Relaxed surfaces of Zr4N3 (C2/m)

Miller indices refer to the conventional cell with roughly a = 10.8 Å, b = 3.3 Å, c = 5.6 Å, beta = 100.7°. A slab's termination, or an adsorbate's site, needn't be the most stable one. Unless it was free, the lattice is the bulk crystal's, which may come from another functional.

A (31-1) slab with Cl added as an adsorbate (1 Cl, 12 N and 16 Zr atoms), relaxed in RPBE with the first 14 atoms held:
29
Lattice="6.5444 0 0 3.1986 6.5192 0 0 0 22.099" pbc="T T F"
N 0.008 0.013 6.239
N 6.497 3.278 6.214
Zr 1.538 1.703 6.32
N 3.244 3.254 6.252
Zr 4.963 1.689 6.433
Zr 8.214 4.816 6.431
Zr 4.795 4.861 6.419
N 4.887 1.633 8.628
Zr 6.501 3.292 8.562
N 4.855 4.891 8.611
N 8.157 4.912 8.626
Zr 6.523 0.012 8.657
Zr 3.271 3.281 8.684
Zr 6.517 6.49 8.704
Zr 4.884 1.65 10.911
Zr 4.812 4.953 10.88
N 3.299 0.029 10.991
Zr 1.641 1.61 11.024
N 3.247 3.276 10.99
Zr 8.147 4.891 10.954
N 9.709 6.514 10.979
Zr 3.339 0.024 13.195
Zr 6.471 0.103 13.176
Zr 3.183 3.223 13.174
N 4.884 1.62 13.337
Zr 6.604 3.225 13.347
N 1.637 1.667 13.362
N 8.156 4.904 13.364
Cl 4.989 4.864 15.002

A (31-1) slab (15 N and 20 Zr atoms), relaxed in r2SCAN:
35
Lattice="6.4934 0 0 3.1621 6.4742 0 0 0 24.3582" pbc="T T F"
N 0.01 0.017 7.491
Zr 1.517 1.704 7.548
N 3.212 3.238 7.501
N 6.435 3.255 7.47
Zr 4.908 1.673 7.677
Zr 4.749 4.83 7.658
Zr 8.134 4.796 7.677
Zr 6.446 3.264 9.806
N 4.805 4.855 9.833
Zr 6.476 0.019 9.884
N 4.846 1.615 9.874
Zr 3.235 3.252 9.898
N 8.091 4.873 9.877
Zr 6.454 6.449 9.917
Zr 4.771 4.91 12.092
N 3.277 0.01 12.183
N 6.488 0.002 12.175
Zr 4.842 1.61 12.167
N 3.217 3.243 12.179
Zr 8.085 4.876 12.191
Zr 1.663 1.576 12.266
Zr 6.474 0.038 14.442
N 1.629 1.631 14.526
N 4.836 1.614 14.481
Zr 3.199 3.235 14.46
N 8.082 4.872 14.484
Zr 6.451 6.468 14.475
Zr 6.482 3.222 14.552
Zr 1.686 1.656 16.7
Zr 4.794 1.69 16.681
Zr 8.02 4.814 16.681
Zr 4.917 4.783 16.81
N 3.222 3.249 16.857
N 6.493 3.231 16.888
N 6.424 6.47 16.867

A (31-1) slab with NZr4 beyond the crystal's formula (28 N and 40 Zr atoms), relaxed in r2SCAN:
68
Lattice="6.4934 0 0 -0.1692 12.9484 0 0 0 24.3582" pbc="T T F"
Zr 1.585 1.77 7.542
N 3.214 3.261 7.478
N 6.43 3.27 7.451
N 3.177 6.498 7.494
Zr 4.689 8.164 7.545
N -0.108 9.693 7.475
N 3.111 9.714 7.461
Zr 4.85 1.719 7.665
Zr 1.634 4.821 7.665
Zr 4.758 4.835 7.651
Zr 1.568 8.149 7.672
Zr 4.755 11.207 7.684
Zr 1.481 11.273 7.663
Zr 6.45 3.259 9.791
N 4.809 4.862 9.832
Zr 3.11 9.737 9.808
Zr 6.489 0.026 9.905
N 4.851 1.622 9.888
Zr 3.236 3.252 9.88
N 1.594 4.873 9.876
Zr -0.035 6.449 9.911
Zr 3.144 6.49 9.882
N 1.512 8.087 9.878
Zr -0.103 9.739 9.887
N 1.48 11.33 9.856
N 4.753 11.35 9.905
Zr 3.128 12.927 9.896
Zr 4.768 4.905 12.085
Zr 1.44 11.387 12.089
N 3.279 0.008 12.186
Zr 4.845 1.61 12.159
N 3.217 3.243 12.179
Zr 1.589 4.877 12.2
N -0.056 6.49 12.18
N 3.155 6.478 12.172
Zr 1.511 8.087 12.173
N -0.114 9.717 12.179
Zr 4.754 11.348 12.185
N 6.321 12.945 12.178
Zr 1.666 1.581 12.273
Zr 4.825 8.048 12.269
Zr 6.469 0.037 14.448
N 1.625 1.625 14.526
N 4.84 1.613 14.482
Zr 3.198 3.235 14.478
N 1.583 4.864 14.47
Zr -0.054 6.461 14.453
Zr 3.137 6.508 14.462
N 1.512 8.085 14.453
N 4.785 8.105 14.502
Zr -0.126 9.696 14.471
Zr 3.155 9.698 14.55
N 4.752 11.348 14.48
Zr 3.12 12.945 14.476
Zr -0.016 3.227 14.567
Zr 1.676 1.652 16.707
Zr 4.8 1.665 16.693
Zr 1.584 4.768 16.693
Zr 1.51 8.228 16.674
Zr 4.784 8.162 16.696
Zr 4.697 11.286 16.686
Zr 4.849 4.717 16.816
Zr 1.576 11.271 16.813
N 0.004 3.217 16.907
N 3.22 3.225 16.88
N -0.12 9.742 16.884
N 3.154 9.721 16.897
N 3.088 12.937 16.864

A (31-1) slab with NZr4 beyond the crystal's formula (13 N and 20 Zr atoms), relaxed in r2SCAN:
33
Lattice="6.4934 0 0 3.1621 6.4742 0 0 0 24.3582" pbc="T T F"
N 6.433 3.254 7.438
Zr 1.591 1.753 7.549
N 3.232 3.246 7.465
Zr 4.842 1.721 7.66
Zr 4.828 4.808 7.658
Zr 8.079 4.757 7.672
Zr 6.445 3.257 9.792
Zr 6.486 0.026 9.9
N 4.847 1.622 9.892
Zr 3.23 3.262 9.875
N 4.813 4.858 9.854
N 8.085 4.876 9.9
Zr 6.464 6.455 9.887
Zr 4.769 4.91 12.085
N 3.276 0.015 12.184
Zr 4.843 1.611 12.167
N 3.217 3.243 12.179
Zr 8.085 4.876 12.191
N 9.651 6.472 12.174
Zr 1.665 1.577 12.273
Zr 6.463 0.031 14.471
N 1.622 1.628 14.505
N 4.843 1.611 14.458
Zr 3.204 3.225 14.483
N 8.08 4.864 14.466
Zr 6.442 6.46 14.458
Zr 6.482 3.23 14.567
Zr 1.606 1.679 16.7
Zr 4.849 1.73 16.686
Zr 8.086 4.766 16.698
Zr 4.843 4.734 16.809
N 3.202 3.241 16.893
N 6.495 3.233 16.92

A (31-1) slab with NZr12 beyond the crystal's formula (22 N and 40 Zr atoms), relaxed in r2SCAN:
62
Lattice="6.4934 0 0 -0.1692 12.9484 0 0 0 24.3582" pbc="T T F"
N 6.44 3.236 7.448
N 3.231 3.225 7.476
Zr 1.591 1.746 7.573
Zr 4.791 8.099 7.585
Zr 4.846 1.706 7.691
Zr 1.59 4.745 7.694
Zr 4.83 4.753 7.674
Zr 1.509 8.093 7.676
Zr 4.75 11.3 7.686
Zr 1.478 11.402 7.701
Zr 6.446 3.25 9.804
Zr -0.032 6.481 9.84
Zr 3.105 9.74 9.751
N 4.848 1.619 9.926
Zr 3.232 3.257 9.887
N 1.59 4.87 9.909
N 4.814 4.851 9.869
Zr 3.157 6.519 9.852
N 1.529 8.106 9.915
Zr -0.1 9.734 9.851
N 1.468 11.347 9.897
N 4.741 11.335 9.94
Zr 3.134 12.901 9.875
Zr 6.302 12.944 9.883
Zr 4.774 4.92 12.078
Zr 1.427 11.39 12.088
N 3.27 0 12.207
Zr 4.829 1.595 12.18
N 3.217 3.243 12.179
Zr 1.605 4.891 12.178
N -0.05 6.492 12.172
N 3.164 6.487 12.151
Zr 1.506 8.083 12.154
N -0.114 9.717 12.179
Zr 4.759 11.352 12.204
N 6.315 12.943 12.187
Zr 1.66 1.566 12.28
Zr 4.838 8.045 12.27
N 4.844 1.617 14.449
N 1.586 4.867 14.432
N 1.524 8.1 14.418
N 4.736 11.329 14.443
Zr 6.466 0.006 14.519
N 1.62 1.636 14.489
Zr 3.202 3.23 14.472
Zr -0.037 6.491 14.476
Zr 3.131 6.534 14.483
N 4.797 8.088 14.461
Zr 6.364 9.701 14.507
Zr 3.108 12.916 14.506
Zr -0.012 3.237 14.554
Zr 3.16 9.695 14.607
Zr 1.604 1.734 16.685
Zr 4.844 1.742 16.664
Zr 1.588 4.78 16.668
Zr 4.787 8.033 16.657
Zr 1.515 8.135 16.673
Zr 4.755 11.342 16.683
Zr 4.843 4.74 16.785
Zr 1.474 11.336 16.773
N -0.006 3.251 16.91
N 3.203 3.261 16.882

A (31-1) slab with Zr8 beyond the crystal's formula (12 N and 24 Zr atoms), relaxed in r2SCAN:
36
Lattice="6.4934 0 0 3.1621 6.4742 0 0 0 26.6656" pbc="T T F"
Zr 1.618 1.614 7.6
Zr 4.836 1.601 7.694
Zr 8.077 4.824 7.701
Zr 4.809 4.902 7.708
Zr 6.436 3.25 9.751
Zr 6.472 0.007 9.87
N 4.851 1.625 9.923
Zr 3.231 3.245 9.865
N 4.799 4.852 9.915
N 8.068 4.866 9.932
Zr 6.449 6.452 9.856
N 6.48 0.001 12.142
Zr 4.831 1.602 12.143
Zr 4.767 4.921 12.097
N 3.28 0 12.189
Zr 1.656 1.571 12.237
N 3.21 3.248 12.176
Zr 8.092 4.884 12.162
Zr 6.471 0.063 14.429
Zr 3.296 0.032 14.522
N 1.648 1.633 14.524
N 4.847 1.634 14.476
Zr 3.197 3.224 14.504
N 8.08 4.86 14.49
Zr 6.523 3.187 14.569
N 3.277 0.009 16.743
N 3.222 3.242 16.733
Zr 1.655 1.627 16.796
Zr 4.841 1.656 16.809
N 6.491 3.256 16.751
Zr 8.059 4.864 16.8
Zr 4.853 4.858 16.914
Zr 3.291 0.033 18.972
Zr 6.48 3.206 18.958
Zr 3.213 3.284 18.964
Zr 0.016 0.02 19.065
